Relaxed structures: P-4m2 Si3Ge(110) [diamond structure (100)] on Cmc21 SrBi2Ta2O9(100)

1 cell of Si3Ge(110) on 1 of SrBi2Ta2O9(100), with [1-10] along [001]; the film is strained by +0.9% and +0.7% in the plane and −0.7% along its normal. The learned potential PET-MAD placed the film on the substrate, for up to three pairs of terminations. DFT then relaxed up to 6 Å on each side of the interface, with the rest of the substrate held and the rest of the film rigid, and the same atoms of each slab alone.

The strained slab of P-4m2 Si3Ge(110) [diamond structure (100)] alone (Ge9H4Si27), relaxed in r2SCAN+rVV10:
40
Lattice="5.518 0 0 0 5.5331 0 0 0 40.32" pbc="T T F"
Si 3.404 0.883 7.523
Ge 1.587 0.546 8.97
Si 3.612 2.558 9.07
Si 5.395 1.617 10.326
Si 2.53 4.27 10.314
Ge 4.027 0.109 11.654
Si 1.179 2.971 11.749
Si 2.614 1.554 13.027
Si 5.342 4.289 13.122
Ge 1.22 0.153 14.437
Si 3.98 2.92 14.437
Si 5.361 1.577 15.794
Si 2.6 4.266 15.795
Ge 3.979 0.153 17.154
Si 1.221 2.92 17.154
Si 2.602 1.577 18.511
Si 5.359 4.266 18.512
Ge 1.22 0.153 19.872
Si 3.98 2.92 19.872
Si 5.361 1.577 21.229
Si 2.6 4.266 21.229
Ge 3.979 0.153 22.589
Si 1.221 2.92 22.589
Si 2.602 1.577 23.946
Si 5.359 4.266 23.947
Ge 1.22 0.153 25.306
Si 3.98 2.92 25.306
Si 5.354 1.57 26.659
Si 2.606 4.274 26.669
Ge 3.982 0.165 28.034
Si 1.212 2.92 28.014
Si 2.576 1.57 29.386
Si 5.378 4.286 29.383
Ge 1.286 0.093 30.746
Si 3.934 2.974 30.693
H 4.739 2.119 31.6
H 0.433 0.893 31.726
Si 2.672 4.307 32.098
H 3.541 5.18 32.937
H 1.83 3.475 33.001
